Relaxed structures from a DFT study of O on C's site next to Sn on C's site in C (Fd-3m)

They can include metastable forms, forms that only their symmetry keeps from distorting, and reference structures, such as a clean host or a free molecule. Many lattices were held, and may come from another functional. Learned potentials proposed many of the starting structures, and made any amorphous part.

A supercell with the defect (214 C, 1 O and 1 Sn atoms), relaxed in r2SCAN:
216
Lattice="0 0 10.6793 0 -10.6793 0 10.6793 0 0" pbc="T T T"
C 0.433 -10.25 0.444
C 4.013 -10.247 0.439
C 7.577 -10.237 0.444
C 2.21 -8.517 0.429
C 5.824 -8.503 0.437
C 9.326 -8.473 0.443
C 4.055 -6.911 0.389
C 0.409 -6.73 0.436
C 7.562 -6.675 0.444
C 9.343 -4.898 0.45
C 7.571 -3.111 0.448
C 4.091 -3.012 0.405
C 2.227 -1.323 0.446
C 5.822 -1.302 0.439
C 5.78 -4.88 0.462
C 0.409 -3.071 0.476
C 9.329 -1.323 0.451
Sn 2.467 -4.885 0.687
C 3.115 -9.377 1.334
C 6.695 -9.363 1.333
C 10.21 -9.37 1.337
C 1.275 -7.665 1.335
C 4.953 -7.658 1.318
C 8.448 -7.567 1.336
C 6.668 -5.781 1.333
C 10.225 -5.787 1.34
C 8.452 -4.004 1.34
C 3.118 -2.185 1.338
C 6.702 -2.196 1.339
C 10.2 -2.191 1.341
C 1.326 -0.445 1.34
C 4.909 -0.439 1.335
C 8.452 -0.439 1.338
O 3.166 -6.484 1.386
C 4.94 -3.915 1.35
C 1.155 -3.813 1.539
C 2.22 -10.247 2.233
C 5.797 -10.24 2.229
C 9.33 -10.238 2.23
C 0.406 -8.505 2.23
C 4.015 -8.509 2.235
C 7.56 -8.452 2.225
C 5.765 -6.669 2.203
C 9.338 -6.676 2.228
C 7.56 -4.892 2.227
C 5.823 -3.064 2.225
C 9.33 -3.11 2.237
C 0.429 -1.313 2.242
C 4.013 -1.318 2.232
C 7.577 -1.323 2.229
C 2.169 -6.913 2.274
C 0.392 -4.869 2.28
C 4.046 -4.679 2.265
C 2.186 -3.013 2.31
C 1.321 -9.37 3.129
C 4.903 -9.364 3.123
C 8.448 -9.34 3.118
C 6.661 -7.558 3.109
C 10.226 -7.574 3.115
C 1.355 -5.785 3.101
C 8.446 -5.784 3.12
C 4.851 -5.743 3.071
C 6.677 -3.993 3.115
C 4.906 -2.199 3.126
C 8.451 -2.221 3.124
C 3.115 -0.439 3.129
C 6.683 -0.441 3.12
C 10.22 -0.438 3.126
C 3.099 -7.658 3.173
C 10.195 -4.007 3.163
C 3.131 -3.915 3.159
C 1.323 -2.16 3.171
C 0.434 -10.24 4.019
C 4.009 -10.24 4.016
C 7.565 -10.229 4.008
C 2.218 -8.503 4.044
C 5.781 -8.452 4.001
C 9.338 -8.454 4.009
C 0.452 -6.686 4.001
C 3.983 -6.669 3.984
C 7.554 -6.672 4.001
C 2.243 -4.88 3.999
C 5.774 -4.888 3.994
C 9.323 -4.893 4.028
C 0.435 -3.103 4.029
C 4.006 -3.065 4.042
C 7.564 -3.112 4.012
C 2.22 -1.303 4.042
C 5.793 -1.323 4.012
C 9.341 -1.334 4.014
C 3.113 -9.364 4.915
C 6.675 -9.339 4.894
C 10.228 -9.344 4.899
C 1.333 -7.575 4.903
C 4.89 -7.558 4.88
C 8.448 -7.563 4.893
C 3.113 -5.781 4.888
C 6.667 -5.779 4.887
C 10.234 -5.786 4.896
C 1.335 -4.001 4.898
C 4.895 -3.993 4.897
C 8.447 -4.005 4.908
C 3.119 -2.197 4.922
C 6.678 -2.221 4.898
C 10.229 -2.221 4.911
C 1.331 -0.434 4.917
C 4.901 -0.441 4.902
C 8.453 -0.443 4.899
C 2.224 -10.238 5.797
C 5.789 -10.229 5.784
C 9.343 -10.235 5.788
C 0.439 -8.458 5.788
C 4.005 -8.452 5.78
C 7.564 -8.453 5.783
C 2.225 -6.675 5.782
C 5.782 -6.672 5.774
C 9.343 -6.678 5.783
C 0.447 -4.896 5.786
C 4.008 -4.892 5.779
C 7.562 -4.893 5.782
C 2.229 -3.111 5.79
C 5.792 -3.112 5.784
C 9.344 -3.115 5.794
C 0.443 -1.335 5.796
C 4.01 -1.323 5.796
C 7.568 -1.334 5.787
C 1.334 -9.352 6.671
C 4.898 -9.34 6.668
C 8.454 -9.344 6.674
C 3.116 -7.567 6.667
C 6.673 -7.563 6.668
C 10.23 -7.568 6.673
C 1.336 -5.788 6.673
C 4.9 -5.784 6.665
C 8.451 -5.785 6.671
C 3.12 -4.004 6.671
C 6.688 -4.005 6.667
C 10.236 -4.008 6.679
C 1.337 -2.226 6.678
C 4.904 -2.221 6.671
C 8.459 -2.225 6.679
C 3.118 -0.439 6.672
C 6.679 -0.443 6.673
C 10.234 -0.447 6.68
C 4.01 -10.238 7.549
C 2.224 -8.473 7.545
C 5.808 -4.893 7.543
C 4.018 -3.11 7.55
C 2.231 -1.323 7.549
C 0.443 -10.239 7.564
C 7.569 -10.235 7.562
C 5.789 -8.454 7.557
C 9.343 -8.458 7.563
C 0.444 -6.683 7.557
C 4.009 -6.676 7.558
C 7.563 -6.678 7.562
C 2.23 -4.898 7.563
C 9.341 -4.9 7.56
C 0.452 -3.122 7.572
C 7.575 -3.115 7.563
C 5.794 -1.334 7.56
C 9.349 -1.338 7.568
C 3.117 -9.37 8.429
C 6.68 -9.344 8.448
C 1.337 -7.599 8.425
C 4.895 -7.574 8.446
C 3.12 -5.787 8.445
C 10.224 -5.788 8.444
C 4.943 -4.007 8.415
C 3.121 -2.191 8.42
C 6.691 -2.221 8.449
C 1.335 -0.452 8.449
C 4.906 -0.438 8.44
C 10.231 -9.353 8.451
C 8.453 -7.568 8.45
C 6.676 -5.786 8.454
C 1.351 -4.012 8.46
C 8.459 -4.008 8.456
C 10.24 -2.232 8.46
C 8.46 -0.447 8.454
C 2.224 -10.249 9.332
C 5.799 -10.24 9.333
C 9.345 -10.239 9.342
C 0.439 -8.474 9.337
C 4.011 -8.505 9.305
C 7.568 -8.458 9.338
C 2.216 -6.73 9.308
C 9.338 -6.683 9.342
C 0.444 -4.922 9.342
C 4.06 -4.869 9.291
C 7.566 -4.896 9.346
C 2.257 -3.071 9.307
C 5.81 -3.103 9.334
C 0.447 -1.34 9.346
C 4.022 -1.313 9.327
C 7.577 -1.335 9.342
C 5.781 -6.686 9.351
C 9.352 -3.122 9.35
C 3.318 -3.813 10.054
C 1.323 -9.377 10.223
C 4.909 -9.37 10.22
C 8.452 -9.352 10.233
C 3.116 -7.665 10.174
C 6.683 -7.575 10.233
C 10.205 -7.599 10.237
C 1.255 -5.932 10.153
C 8.453 -5.788 10.235
C 6.678 -4.001 10.235
C 10.241 -4.012 10.25
C 1.343 -2.218 10.242
C 4.952 -2.16 10.222
C 8.459 -2.226 10.236
C 10.229 -0.452 10.234
C 3.12 -0.444 10.225
C 6.697 -0.434 10.23
C 4.881 -5.785 10.254
